Relaxed point defects in Cu2CdGeTeSe3 (Cm)

Each is one defect in a periodic cell, named by the atoms that it adds and removes. Nearby atoms may have rearranged, and its site needn't be the most stable one. Unless it was free, the lattice is the bulk crystal's, which may come from another functional.

One interstitial Ge atom (Cd6Cu12Ge7Se18Te6, charge +1, atomic moments summing to 0.7 μB), relaxed in r2SCAN+rVV10:
49
Lattice="4.0732 -8.2592 -5.6146 4.2172 -8.2592 5.6212 -8.2904 -8.2592 -0.0066" pbc="T T T"
Se -2.135 -14.334 -4.459
Se 1.985 -10.135 -4.386
Cd -2.114 -16.691 -3.18
Ge -2.203 -12.174 -3.092
Cd 2.089 -12.369 -2.949
Ge 1.879 -8.221 -2.913
Se 0.038 -16.489 -1.45
Se -4.067 -12.401 -1.355
Se 4.216 -12.403 -1.383
Se 0.038 -8.262 -1.371
Te 3.99 -16.45 -1.305
Ge -2.11 -14.489 -1.29
Te -0.144 -12.237 -1.261
Te 3.942 -8.361 -1.315
Te -4.28 -8.32 -1.273
Te -0.179 -4.135 -1.301
Te -0.21 -20.631 -1.241
Cu 4.211 -18.643 -0.059
Cu 0.028 -22.841 -0.01
Cu -0.042 -18.4 -0.014
Cu 0.001 -14.512 0.044
Cu 4.163 -14.314 0.047
Cu -4.058 -10.483 0.042
Cu 0.019 -6.316 -0.026
Cu -4.127 -6.133 0.004
Cu -0.033 -1.998 0.049
Cu -4.163 -14.416 0.112
Cu 4.203 -10.512 0.067
Cu 0.056 -10.106 0.132
Se 2.092 -18.479 1.029
Se -6.201 -10.638 1.119
Se -2.055 -18.4 1.245
Se 6.24 -14.589 1.212
Se 2.076 -14.227 1.21
Se 2.124 -10.462 1.25
Se -2.046 -6.307 1.19
Se 2.045 -6.084 1.246
Se -2.043 -10.085 1.258
Se -2.06 -14.514 1.452
Cd -1.997 -20.648 2.685
Cd 2.138 -16.426 2.658
Ge 2.005 -12.358 2.728
Cd 2.181 -8.271 2.72
Ge -2.102 -8.163 2.708
Ge 2.014 -4.176 2.731
Ge -2.143 -16.569 2.816
Cd -1.98 -12.179 2.839
Se -4.019 -16.566 4.308
Se 0.183 -12.399 4.298

Se in place of one Cu atom (Cd6Cu11Ge6Se19Te6, charge +1), loosely relaxed in r2SCAN+rVV10:
48
Lattice="4.0732 -8.2592 -5.6146 4.2172 -8.2592 5.6212 -8.2904 -8.2592 -0.0066" pbc="T T T"
Se 1.989 -10.155 -4.371
Se -1.841 -14.143 -4.223
Cd -2.182 -16.467 -2.936
Cd 2.043 -12.355 -2.897
Ge 5.968 -12.38 -2.896
Ge 1.845 -8.234 -2.895
Ge -2.211 -12.244 -2.796
Te -0.14 -20.45 -1.396
Se 0.007 -16.56 -1.417
Se -4.115 -12.411 -1.36
Se 4.175 -12.46 -1.309
Se 0.027 -8.318 -1.332
Te 3.889 -8.27 -1.283
Te -0.194 -4.148 -1.265
Te 3.898 -16.512 -1.237
Te -0.18 -12.386 -1.214
Te -4.414 -8.25 -1.223
Cu 4.174 -18.713 0.001
Cu 0.004 -14.63 -0.016
Cu -4.111 -14.366 0.007
Cu -4.127 -10.458 -0.003
Cu 4.175 -10.463 -0.03
Cu 0.073 -6.353 -0.005
Cu -3.949 -6.052 0.025
Cu 0.065 -18.374 0.13
Cu 0.038 -10.235 0.095
Cu 0.002 -1.998 0.084
Cu 4.074 -14.367 0.151
Se -2.054 -18.495 1.181
Se -2.063 -14.659 1.188
Se 6.154 -14.666 1.231
Se -6.194 -10.461 1.234
Se 2.116 -10.495 1.217
Se -2.071 -10.107 1.198
Se 2.114 -5.985 1.204
Se 2.128 -18.66 1.27
Se 1.997 -14.269 1.271
Se -1.959 -6.331 1.258
Ge -2.121 -16.59 2.635
Cd -1.911 -12.388 2.552
Cd 1.888 -8.232 2.557
Cd 6.251 -12.471 2.664
Ge 1.99 -12.36 2.743
Ge -2.164 -8.244 2.722
Cd 2.078 -16.451 2.779
Se 4.166 -8.557 3.99
Se 0.122 -12.397 4.244
Se -3.411 -14.628 4.994

Se in place of one Cd atom (Cd5Cu12Ge6Se19Te6, charge +2), relaxed in r2SCAN+rVV10:
48
Lattice="4.0732 -8.2592 -5.6146 4.2172 -8.2592 5.6212 -8.2904 -8.2592 -0.0066" pbc="T T T"
Se -2.187 -14.194 -4.449
Se 2.005 -10.154 -4.44
Ge 1.978 -8.248 -2.983
Se -1.881 -16.572 -2.851
Cd 2.078 -12.369 -2.95
Ge -2.232 -12.346 -2.886
Se -4.089 -12.415 -1.361
Se 4.221 -12.437 -1.387
Se 0.198 -8.316 -1.353
Te -0.156 -20.609 -1.295
Se 0.076 -16.537 -1.259
Te 3.915 -16.492 -1.325
Te -0.18 -12.41 -1.308
Te -4.333 -8.263 -1.274
Te 4.079 -8.256 -1.316
Te -0.164 -4.159 -1.314
Cu 0.029 -22.821 -0.066
Cu 4.137 -18.647 -0.014
Cu -4.117 -14.391 0.031
Cu 4.156 -14.36 0.038
Cu -4.22 -10.469 0.014
Cu 4.154 -10.434 -0.05
Cu -0.038 -10.254 0.025
Cu -0.011 -6.357 -0.04
Cu -4.205 -6.047 0.014
Cu 0.014 -1.996 -0.016
Cu -0.008 -18.469 0.139
Cu 0.013 -14.568 0.055
Se 2.095 -18.706 1.241
Se -2.108 -18.404 1.246
Se 6.25 -14.596 1.185
Se 2.086 -14.312 1.236
Se -6.265 -10.585 1.182
Se 2.077 -10.506 1.172
Se -2.115 -10.156 1.183
Se -2.079 -6.328 1.168
Se 2.058 -6.07 1.174
Se -2.063 -14.597 1.254
Ge -2.143 -8.234 2.635
Cd -1.983 -20.648 2.669
Ge -2.143 -16.501 2.736
Ge 2.024 -12.379 2.703
Cd -1.962 -12.345 2.69
Cd 2.135 -8.287 2.652
Ge 2.022 -4.207 2.727
Cd 2.188 -16.493 2.764
Se -4.026 -16.543 4.232
Se 0.169 -12.358 4.248

Se in place of one Ge atom (Cd6Cu12Ge5Se19Te6, charge +1, atomic moments summing to 0.8 μB), loosely relaxed in r2SCAN+rVV10:
48
Lattice="4.0732 -8.2592 -5.6146 4.2172 -8.2592 5.6212 -8.2904 -8.2592 -0.0066" pbc="T T T"
Se -2.105 -14.313 -4.394
Se 2.023 -10.114 -4.437
Cd 2.092 -12.36 -3.016
Cd -1.997 -16.513 -2.878
Ge -2.21 -12.414 -2.904
Ge 1.941 -8.241 -2.915
Se 1.839 -16.507 -2.849
Se -4.102 -12.487 -1.425
Se 4.205 -12.404 -1.402
Se 0.092 -8.302 -1.38
Te -0.17 -20.652 -1.301
Te -0.138 -12.461 -1.333
Te -4.356 -8.286 -1.313
Te 3.97 -8.277 -1.317
Te -0.176 -4.075 -1.275
Te 3.939 -16.492 -1.167
Se 0.024 -16.527 -1.117
Cu -4.111 -10.527 -0.105
Cu 0.063 -6.289 -0.059
Cu 0.07 -22.839 -0.009
Cu 4.169 -18.718 0.021
Cu -4.142 -14.391 0.017
Cu 4.15 -10.459 -0.033
Cu 0.078 -10.299 -0.03
Cu -4.124 -6.094 -0.027
Cu -0.021 -18.543 0.131
Cu 0.011 -14.528 0.147
Cu 4.198 -14.296 0.063
Cu 0.075 -1.918 0.063
Se -2.035 -10.307 0.984
Se -2.017 -6.248 1.047
Se -2.122 -18.416 1.229
Se -2.1 -14.616 1.229
Se 6.274 -14.612 1.194
Se -6.138 -10.461 1.217
Se 2.114 -10.465 1.235
Se 2.088 -6.017 1.223
Se 2.101 -18.757 1.257
Se 2.114 -14.247 1.272
Cd -2.025 -20.651 2.649
Cd -2.023 -12.345 2.626
Ge -2.175 -16.506 2.717
Cd 2.139 -16.504 2.707
Cd 2.085 -8.226 2.707
Ge 2.016 -4.106 2.713
Ge 1.989 -12.344 2.751
Se -4.032 -16.528 4.234
Se 0.1 -12.389 4.23

Te in place of one Cu atom (Cd6Cu11Ge6Se18Te7, charge +3), relaxed in r2SCAN+rVV10:
48
Lattice="4.0732 -8.2592 -5.6146 4.2172 -8.2592 5.6212 -8.2904 -8.2592 -0.0066" pbc="T T T"
Se 2 -10.128 -4.437
Se -1.855 -14.128 -4.289
Cd 2.061 -12.363 -2.987
Cd -2.069 -16.462 -2.943
Ge -2.144 -12.223 -2.834
Ge 1.871 -8.328 -2.834
Se 0.062 -16.549 -1.386
Se -4.043 -12.386 -1.394
Se 4.186 -12.39 -1.392
Te 3.943 -16.518 -1.31
Te -0.123 -12.389 -1.25
Se 0.04 -8.347 -1.319
Te 3.955 -8.213 -1.32
Te -0.183 -4.214 -1.251
Te -0.182 -20.58 -1.202
Te -4.437 -8.248 -1.227
Cu 4.226 -10.413 -0.087
Cu 4.181 -18.7 -0.028
Cu 0.027 -14.606 -0.016
Cu -4.055 -14.329 -0.017
Cu 3.976 -14.328 -0.047
Cu -4.102 -10.455 -0.018
Cu 0.102 -6.416 0.046
Cu -3.966 -6.045 -0.039
Te -0.052 -23.386 0.128
Cu 0.138 -18.384 0.109
Cu 0.014 -10.256 0.124
Cu 0.055 -2.018 0.085
Se -2.017 -18.379 1.12
Se 2.157 -10.53 1.134
Se -2.038 -14.564 1.203
Se -6.145 -10.462 1.24
Se -2.084 -10.159 1.227
Se -1.981 -6.364 1.211
Se 2.168 -5.939 1.166
Se 2.183 -18.63 1.267
Se 2.03 -14.282 1.275
Se 5.905 -14.548 1.355
Cd 1.834 -8.229 2.384
Ge -2.098 -16.498 2.607
Cd -1.994 -12.368 2.703
Ge 2.019 -12.345 2.709
Ge -2.154 -8.25 2.704
Ge 1.973 -4.106 2.73
Cd -1.992 -20.435 2.771
Cd 2.078 -16.442 2.792
Se 4.114 -8.753 3.834
Se 0.164 -12.371 4.219

Te in place of one Cu atom (Cd6Cu11Ge6Se18Te7, charge +1), loosely relaxed in r2SCAN+rVV10:
48
Lattice="4.0732 -8.2592 -5.6146 4.2172 -8.2592 5.6212 -8.2904 -8.2592 -0.0066" pbc="T T T"
Se 2.003 -10.13 -4.38
Se -1.668 -14.13 -4.126
Cd -2.171 -16.461 -2.887
Ge 1.9 -16.501 -2.866
Ge 5.929 -12.363 -2.915
Cd 2.01 -12.336 -2.919
Ge 1.829 -8.228 -2.889
Ge -2.184 -12.222 -2.77
Te -0.17 -20.43 -1.446
Se 0.018 -16.562 -1.38
Se -4.112 -12.392 -1.362
Se 4.144 -12.458 -1.328
Se 0.015 -8.341 -1.326
Te 3.873 -8.257 -1.276
Te 3.908 -16.505 -1.247
Te -0.164 -12.352 -1.175
Te -4.423 -8.265 -1.22
Te -0.216 -4.187 -1.228
Cu 4.216 -10.463 -0.053
Cu -3.87 -6.05 -0.054
Cu 4.187 -18.693 0.01
Cu 0.003 -14.613 -0.027
Cu -4.086 -14.347 -0.012
Cu -4.134 -10.457 0.019
Cu 0.075 -6.401 0.018
Cu 0.101 -18.411 0.12
Cu 4.035 -14.356 0.134
Cu 0.032 -10.217 0.147
Cu 0.008 -1.983 0.053
Se -2.018 -18.519 1.154
Se -2.057 -14.671 1.175
Se 2.141 -10.521 1.196
Se -6.212 -10.426 1.235
Se -2.084 -10.1 1.22
Se 2.125 -5.952 1.172
Se 2.143 -18.658 1.278
Se 6.074 -14.632 1.278
Se 1.982 -14.278 1.286
Se -1.946 -6.339 1.276
Cd -1.914 -12.406 2.541
Cd 1.798 -8.222 2.457
Ge -2.127 -16.614 2.611
Ge 1.995 -12.361 2.749
Cd 6.223 -12.439 2.704
Cd 2.07 -16.455 2.792
Se 4.102 -8.679 3.838
Se 0.115 -12.367 4.235
Te -3.387 -14.705 5.097

Te in place of one Cu atom (Cd6Cu11Ge6Se18Te7, charge +2, atomic moments summing to 0.7 μB), relaxed in r2SCAN+rVV10:
48
Lattice="4.0732 -8.2592 -5.6146 4.2172 -8.2592 5.6212 -8.2904 -8.2592 -0.0066" pbc="T T T"
Se 1.985 -10.162 -4.433
Se -1.835 -14.143 -4.181
Cd 2.061 -12.377 -2.957
Cd -2.079 -16.511 -2.862
Ge -2.144 -12.189 -2.825
Ge 1.863 -8.35 -2.831
Se 0.086 -16.521 -1.366
Se -4.053 -12.372 -1.395
Se 4.201 -12.365 -1.397
Te -0.205 -20.625 -1.255
Te 3.953 -16.516 -1.315
Se 0.015 -8.35 -1.333
Te -4.434 -8.223 -1.252
Te 3.926 -8.219 -1.273
Te -0.176 -4.256 -1.293
Te -0.128 -12.345 -1.233
Cu 4.047 -14.316 -0.054
Cu 4.163 -18.707 -0.031
Cu 0.108 -18.448 0.008
Cu 0.038 -14.565 -0.022
Cu -4.057 -14.312 -0.009
Cu -4.121 -10.432 -0.023
Cu 4.22 -10.416 -0.036
Cu 0.084 -6.428 0.047
Cu -4.011 -6.037 -0.016
Cu 0.006 -10.227 0.148
Cu 0.023 -2.079 0.065
Te 0.094 -23.551 0.233
Se -2.001 -18.374 1.12
Se 2.141 -18.631 1.235
Se -2.025 -14.548 1.185
Se 2.062 -14.258 1.231
Se 2.14 -10.502 1.168
Se -6.175 -10.434 1.218
Se -2.102 -10.138 1.23
Se -1.996 -6.351 1.211
Se 2.147 -5.894 1.152
Se 6.015 -14.601 1.318
Cd 1.864 -8.168 2.399
Ge -2.118 -16.485 2.597
Cd -1.987 -20.462 2.729
Cd 2.072 -16.428 2.747
Cd -2.037 -12.349 2.706
Ge 2.012 -12.346 2.71
Ge -2.156 -8.235 2.709
Ge 2 -4.058 2.725
Se 4.115 -8.773 3.81
Se 0.143 -12.38 4.21

Te in place of one Cd atom (Cd5Cu12Ge6Se18Te7, charge +2), relaxed in r2SCAN+rVV10:
48
Lattice="4.0732 -8.2592 -5.6146 4.2172 -8.2592 5.6212 -8.2904 -8.2592 -0.0066" pbc="T T T"
Se -2.189 -14.002 -4.483
Se 1.988 -10.156 -4.418
Te -1.838 -16.425 -3.194
Ge 1.961 -8.248 -2.965
Cd 2.073 -12.366 -2.937
Ge -2.233 -12.222 -2.838
Se 4.212 -12.452 -1.376
Te 4.102 -8.286 -1.366
Te -0.181 -20.623 -1.312
Se 0.086 -16.554 -1.281
Te 3.95 -16.511 -1.304
Se -4.088 -12.428 -1.341
Te -0.182 -12.414 -1.292
Se 0.176 -8.327 -1.346
Te -0.18 -4.173 -1.31
Te -4.341 -8.271 -1.25
Cu 4.159 -10.443 -0.051
Cu 0.009 -22.82 -0.048
Cu 4.137 -18.679 -0.007
Cu -4.106 -14.44 0.008
Cu 4.16 -14.372 0.046
Cu -4.194 -10.48 0.032
Cu -0.03 -10.265 0.038
Cu -0.009 -6.366 -0.034
Cu -4.16 -6.065 0.036
Cu -0.032 -2.015 -0.007
Cu -0.045 -18.487 0.128
Cu 0.011 -14.59 0.054
Se 2.077 -18.629 1.237
Se 6.252 -14.594 1.204
Se 2.081 -14.288 1.225
Se -6.281 -10.672 1.171
Se 2.088 -10.494 1.173
Se -2.104 -10.152 1.203
Se -2.064 -6.337 1.198
Se 2.073 -6.121 1.171
Se -2.118 -18.405 1.264
Se -2.059 -14.612 1.252
Cd -1.988 -20.643 2.692
Cd -1.973 -12.361 2.689
Ge 2.023 -12.372 2.698
Cd 2.16 -8.307 2.68
Ge -2.108 -8.241 2.666
Ge 1.999 -4.268 2.729
Ge -2.154 -16.5 2.752
Cd 2.178 -16.436 2.779
Se 0.166 -12.38 4.238
Se -4.012 -16.552 4.275

Te in place of one Cd atom (Cd5Cu12Ge6Se18Te7, charge +1, atomic moments summing to 0.7 μB), relaxed in r2SCAN+rVV10:
48
Lattice="4.0732 -8.2592 -5.6146 4.2172 -8.2592 5.6212 -8.2904 -8.2592 -0.0066" pbc="T T T"
Se -2.185 -14.039 -4.502
Se 1.96 -10.143 -4.382
Te -1.571 -16.419 -3.22
Cd 2.066 -12.359 -2.931
Ge -2.246 -12.259 -2.861
Ge 1.906 -8.248 -2.885
Se -4.095 -12.437 -1.354
Se 4.196 -12.445 -1.36
Se 0.047 -8.308 -1.361
Te 4.005 -8.289 -1.379
Te -0.204 -20.651 -1.317
Te 4.032 -16.509 -1.302
Te -0.197 -12.404 -1.296
Te -4.346 -8.276 -1.272
Te -0.192 -4.145 -1.286
Se 0.213 -16.567 -1.242
Cu 4.147 -10.433 -0.057
Cu -0.025 -22.839 -0.024
Cu 4.142 -18.688 -0.011
Cu 0.005 -14.575 0.048
Cu -4.121 -14.443 -0.012
Cu -4.167 -10.491 0.007
Cu -0.021 -10.247 0.041
Cu 0.006 -6.349 -0.021
Cu -4.13 -6.071 0.02
Cu -0.042 -1.995 0.049
Cu -0.055 -18.529 0.116
Cu 4.157 -14.369 0.052
Se 2.072 -18.663 1.214
Se -2.13 -18.409 1.248
Se -2.068 -14.626 1.231
Se 6.223 -14.606 1.243
Se 2.072 -14.262 1.219
Se -6.258 -10.625 1.187
Se 2.087 -10.491 1.174
Se -2.098 -10.154 1.219
Se -2.056 -6.339 1.215
Se 2.083 -6.088 1.17
Cd 2.197 -8.29 2.645
Cd -2.008 -20.637 2.693
Ge -2.155 -16.508 2.742
Cd 2.121 -16.448 2.711
Cd -1.995 -12.383 2.679
Ge 2.014 -12.354 2.705
Ge -2.043 -8.246 2.697
Ge 1.968 -4.241 2.73
Se 0.151 -12.387 4.228
Se -4.011 -16.561 4.273

Te in place of one Ge atom (Cd6Cu12Ge5Se18Te7, charge +2), loosely relaxed in r2SCAN+rVV10:
48
Lattice="4.0732 -8.2592 -5.6146 4.2172 -8.2592 5.6212 -8.2904 -8.2592 -0.0066" pbc="T T T"
Se -2.091 -14.319 -4.395
Se 2.026 -10.108 -4.44
Cd 2.086 -12.312 -2.979
Cd -2.065 -16.518 -2.881
Te 1.791 -16.498 -2.916
Ge -2.208 -12.417 -2.913
Ge 1.937 -8.242 -2.914
Se -4.094 -12.488 -1.43
Se 4.211 -12.399 -1.399
Se 0.078 -8.298 -1.401
Te -0.178 -20.658 -1.291
Te -0.15 -12.477 -1.311
Te -4.349 -8.288 -1.307
Te 3.944 -8.271 -1.293
Te -0.191 -4.057 -1.274
Te 4.002 -16.494 -1.159
Se -0.084 -16.572 -1.044
Cu -4.102 -10.535 -0.104
Cu 0.141 -10.293 -0.065
Cu 0.122 -6.278 -0.112
Cu 0.074 -22.842 0
Cu 4.171 -18.722 0.023
Cu -4.133 -14.378 0.026
Cu 4.156 -10.457 -0.032
Cu -4.127 -6.079 -0.046
Cu 4.21 -14.29 0.059
Cu 0.081 -1.919 0.074
Cu -0.06 -18.589 0.192
Cu 0.004 -14.543 0.16
Se -1.988 -10.332 0.933
Se -1.976 -6.161 0.971
Se -2.106 -14.619 1.243
Se 6.276 -14.619 1.192
Se -6.125 -10.463 1.22
Se 2.129 -10.465 1.246
Se 2.097 -6.006 1.223
Se 2.1 -18.76 1.25
Se -2.154 -18.429 1.27
Se 2.12 -14.252 1.254
Cd -2.047 -12.36 2.643
Ge -2.175 -16.503 2.738
Cd 2.123 -16.503 2.693
Ge 1.976 -12.355 2.739
Cd 6.264 -12.418 2.672
Cd 2.133 -8.218 2.689
Ge 2.016 -4.102 2.716
Se 0.087 -12.375 4.212
Se -4.023 -16.529 4.252

Te in place of one Ge atom (Cd6Cu12Ge5Se18Te7, charge +1, atomic moments summing to 0.8 μB), loosely relaxed in r2SCAN+rVV10:
48
Lattice="4.0732 -8.2592 -5.6146 4.2172 -8.2592 5.6212 -8.2904 -8.2592 -0.0066" pbc="T T T"
Se -2.088 -14.321 -4.393
Se 2.027 -10.102 -4.437
Cd 2.104 -12.312 -2.994
Cd -2.054 -16.51 -2.869
Te 1.753 -16.498 -2.941
Ge -2.197 -12.427 -2.899
Ge 1.941 -8.233 -2.919
Se -4.091 -12.493 -1.424
Se 4.21 -12.406 -1.393
Se 0.084 -8.3 -1.402
Te -0.178 -20.652 -1.285
Te -0.123 -12.487 -1.337
Te -4.348 -8.284 -1.307
Te 3.946 -8.275 -1.297
Te -0.164 -4.053 -1.293
Te 3.973 -16.494 -1.172
Se -0.104 -16.566 -1.026
Cu -4.118 -10.528 -0.108
Cu 0.138 -10.303 -0.078
Cu 0.115 -6.282 -0.12
Cu -4.132 -6.066 -0.058
Cu 0.09 -22.837 -0.003
Cu 4.165 -18.714 0.034
Cu -4.146 -14.385 0.03
Cu 4.153 -10.462 -0.03
Cu 4.206 -14.296 0.071
Cu 0.083 -1.923 0.079
Cu -0.049 -18.59 0.197
Cu 0.006 -14.533 0.168
Se -1.991 -10.387 0.927
Se -1.982 -6.124 0.963
Se -2.111 -14.623 1.247
Se 6.287 -14.611 1.192
Se -6.13 -10.457 1.229
Se 2.124 -10.456 1.239
Se 2.086 -6.012 1.227
Se 2.095 -18.769 1.262
Se -2.152 -18.429 1.268
Se 2.114 -14.247 1.265
Cd -2.042 -12.376 2.648
Cd -2.009 -20.668 2.657
Ge -2.177 -16.511 2.736
Cd 2.129 -16.507 2.693
Ge 1.993 -12.342 2.742
Cd 2.116 -8.223 2.704
Ge 2.017 -4.105 2.72
Se 0.095 -12.359 4.21
Se -4.025 -16.531 4.254

Cu in place of one Se atom (Cd6Cu13Ge6Se17Te6, charge +1), relaxed in r2SCAN+rVV10:
48
Lattice="4.0732 -8.2592 -5.6146 4.2172 -8.2592 5.6212 -8.2904 -8.2592 -0.0066" pbc="T T T"
Cu -2.151 -14.221 -4.873
Se 1.998 -10.143 -4.385
Cd -2.093 -16.295 -3.208
Ge -2.191 -12.596 -3.098
Cd 2.093 -12.335 -2.86
Ge 1.949 -8.254 -2.88
Se -0.029 -16.521 -1.47
Se -3.993 -12.406 -1.46
Te 4.048 -8.238 -1.362
Te 3.944 -16.516 -1.262
Te -0.22 -12.398 -1.345
Se 4.249 -12.408 -1.322
Se 0.098 -8.312 -1.339
Te -0.165 -4.164 -1.275
Te -0.108 -20.648 -1.193
Te -4.451 -8.273 -1.166
Cu -0.237 -22.941 -0.166
Cu 0.023 -14.574 -0.056
Cu -3.858 -6.087 -0.141
Cu -4.138 -14.325 -0.028
Cu -4.088 -10.528 0.02
Cu 4.181 -10.422 0.003
Cu 0.023 -10.259 0.047
Cu 0.045 -6.351 0.002
Cu 4.083 -18.667 0.099
Cu 0.033 -18.395 0.055
Cu 4.139 -14.349 0.062
Cu 0.053 -2.068 0.148
Se -2.061 -18.351 1.24
Se -2.054 -14.569 1.193
Se 2.097 -10.5 1.216
Se -2.05 -10.14 1.229
Se 2.11 -6.048 1.237
Se 2.045 -18.721 1.311
Se 6.202 -14.575 1.288
Se 2.048 -14.319 1.253
Se -6.131 -10.531 1.268
Se -1.993 -6.328 1.286
Cd -1.964 -20.568 2.726
Ge -2.2 -16.444 2.712
Cd -1.994 -12.369 2.678
Ge 2.027 -12.394 2.725
Ge -2.155 -8.253 2.742
Cd 2.108 -8.264 2.701
Cd 2.096 -16.486 2.821
Ge 2.042 -4.175 2.773
Se 0.141 -12.332 4.276
Se 4.256 -8.402 4.301

Cu in place of one Se atom (Cd6Cu13Ge6Se17Te6, charge -1), loosely relaxed in r2SCAN+rVV10:
48
Lattice="4.0732 -8.2592 -5.6146 4.2172 -8.2592 5.6212 -8.2904 -8.2592 -0.0066" pbc="T T T"
Cu -1.938 -13.834 -5.027
Se 2.026 -10.149 -4.339
Cd -2.443 -15.957 -3.605
Ge -2.235 -12.419 -3.149
Cd 2.077 -12.389 -2.885
Ge 1.963 -8.26 -2.827
Se -0.145 -16.515 -1.649
Se -4.028 -12.445 -1.464
Se 4.248 -12.485 -1.352
Te -0.253 -12.418 -1.38
Se 0.072 -8.258 -1.353
Te 4.122 -8.269 -1.383
Te 3.985 -16.638 -1.265
Te -0.338 -4.143 -1.348
Te -4.421 -8.428 -1.175
Te -0.143 -20.73 -1.13
Cu 0.025 -18.351 -0.089
Cu 0.071 -14.659 -0.134
Cu 4.298 -10.461 -0.091
Cu -3.702 -6.356 -0.102
Cu -4.019 -14.369 -0.022
Cu 4.193 -14.444 0.038
Cu 0.054 -10.255 -0.019
Cu 0.152 -6.279 -0.016
Cu 0.023 -23.028 0.133
Cu -4.104 -10.636 0.111
Cu 0.081 -2.093 0.112
Cu 4.047 -18.651 0.298
Se 2.209 -10.377 1.016
Se -2.016 -18.389 1.228
Se -1.962 -14.58 1.235
Se 2.075 -14.233 1.166
Se 2.201 -6.034 1.224
Se 6.234 -14.61 1.309
Se -6.147 -10.493 1.346
Se -2.004 -10.247 1.251
Se -1.857 -6.424 1.316
Se 1.928 -18.473 1.397
Cd 2.12 -8.298 2.616
Ge -2.195 -16.49 2.727
Ge 1.659 -12.216 2.68
Cd 2.066 -16.234 2.824
Cd -1.957 -12.418 2.811
Cd 6.213 -12.335 2.793
Ge -2.164 -8.34 2.77
Ge 2.063 -4.181 2.77
Se 4.235 -8.381 4.295
Se -0.275 -12.529 4.87

Cu in place of one Se atom (Cd6Cu13Ge6Se17Te6, charge -3), loosely relaxed in r2SCAN+rVV10:
48
Lattice="4.0732 -8.2592 -5.6146 4.2172 -8.2592 5.6212 -8.2904 -8.2592 -0.0066" pbc="T T T"
Cu -2.206 -13.605 -5.077
Se 2.036 -10.137 -4.343
Cd -2.205 -15.796 -3.751
Ge -2.427 -12.253 -3.189
Cd 2.035 -12.398 -2.886
Ge 1.95 -16.584 -2.813
Ge 2.033 -8.224 -2.838
Se -0.099 -16.521 -1.606
Te -4.037 -16.459 -1.513
Se 4.272 -12.471 -1.404
Te -0.333 -12.376 -1.449
Te -0.396 -4.119 -1.392
Te 4.061 -16.657 -1.284
Se -4.09 -12.374 -1.329
Te -4.242 -8.472 -1.341
Se 0.136 -8.227 -1.344
Te -0.068 -20.702 -1.139
Cu 0.036 -14.615 -0.16
Cu 4.354 -10.393 -0.212
Cu -0.049 -23.066 0.026
Cu 0.041 -18.327 -0.021
Cu -4.059 -14.401 -0.01
Cu 4.195 -14.439 -0.002
Cu 0.035 -10.264 -0.036
Cu -0.005 -6.243 -0.005
Cu 0.096 -2.109 0.111
Cu 4.083 -18.742 0.247
Cu -4.109 -10.559 0.202
Cu -4.213 -6.601 0.295
Se 2.259 -10.306 0.918
Se 2.066 -14.09 1.06
Se -2.024 -18.424 1.219
Se -1.975 -14.579 1.244
Se 2.126 -6.017 1.18
Se 6.234 -14.569 1.293
Se -1.984 -10.245 1.295
Se -2.037 -6.445 1.295
Se 2.013 -18.266 1.354
Se -6.166 -10.433 1.395
Ge 1.587 -12.086 2.593
Cd 2.174 -8.285 2.553
Ge -2.094 -16.519 2.717
Cd 2.232 -16.058 2.725
Ge 2.103 -4.158 2.737
Cd -1.797 -12.426 2.862
Cd 6.217 -12.317 2.861
Se -4.005 -16.683 4.216
Se -0.197 -12.684 4.933

Cu in place of one Se atom (Cd6Cu13Ge6Se17Te6, charge -2, atomic moments summing to 0.7 μB), loosely relaxed in r2SCAN+rVV10:
48
Lattice="4.0732 -8.2592 -5.6146 4.2172 -8.2592 5.6212 -8.2904 -8.2592 -0.0066" pbc="T T T"
Cu -1.986 -13.81 -4.999
Se 2.025 -10.155 -4.336
Cd -2.448 -15.94 -3.655
Ge -2.268 -12.39 -3.133
Cd 2.063 -12.389 -2.864
Ge 1.983 -8.255 -2.828
Se -0.148 -16.514 -1.655
Te -4.145 -16.519 -1.405
Se -4.054 -12.434 -1.413
Te -0.255 -12.406 -1.364
Te -0.344 -4.139 -1.357
Te 3.994 -16.646 -1.271
Se 4.249 -12.491 -1.347
Se 0.092 -8.254 -1.347
Te -4.366 -8.464 -1.214
Te -0.125 -20.74 -1.14
Cu 0.026 -18.351 -0.097
Cu 0.066 -14.669 -0.138
Cu 4.313 -10.449 -0.108
Cu -3.745 -6.386 -0.069
Cu 4.188 -14.457 0.045
Cu -4.029 -14.381 -0.005
Cu 0.051 -10.257 -0.013
Cu 0.136 -6.269 -0.013
Cu 0.041 -23.047 0.111
Cu 0.077 -2.089 0.108
Cu -4.113 -10.64 0.154
Cu 4.055 -18.67 0.292
Se 2.221 -10.365 1.006
Se 2.069 -14.21 1.149
Se -2.009 -18.41 1.223
Se -1.962 -14.597 1.237
Se 2.188 -6.029 1.229
Se 6.246 -14.613 1.292
Se -2.002 -10.243 1.26
Se -1.875 -6.419 1.321
Se 1.938 -18.428 1.379
Se -6.164 -10.478 1.369
Cd 2.119 -8.299 2.597
Ge -2.165 -16.512 2.732
Ge 1.629 -12.185 2.668
Cd 2.109 -16.214 2.797
Cd -1.927 -12.429 2.807
Cd 6.222 -12.349 2.807
Ge -2.161 -8.335 2.778
Ge 2.065 -4.172 2.778
Se 4.236 -8.396 4.256
Se -0.303 -12.565 4.899
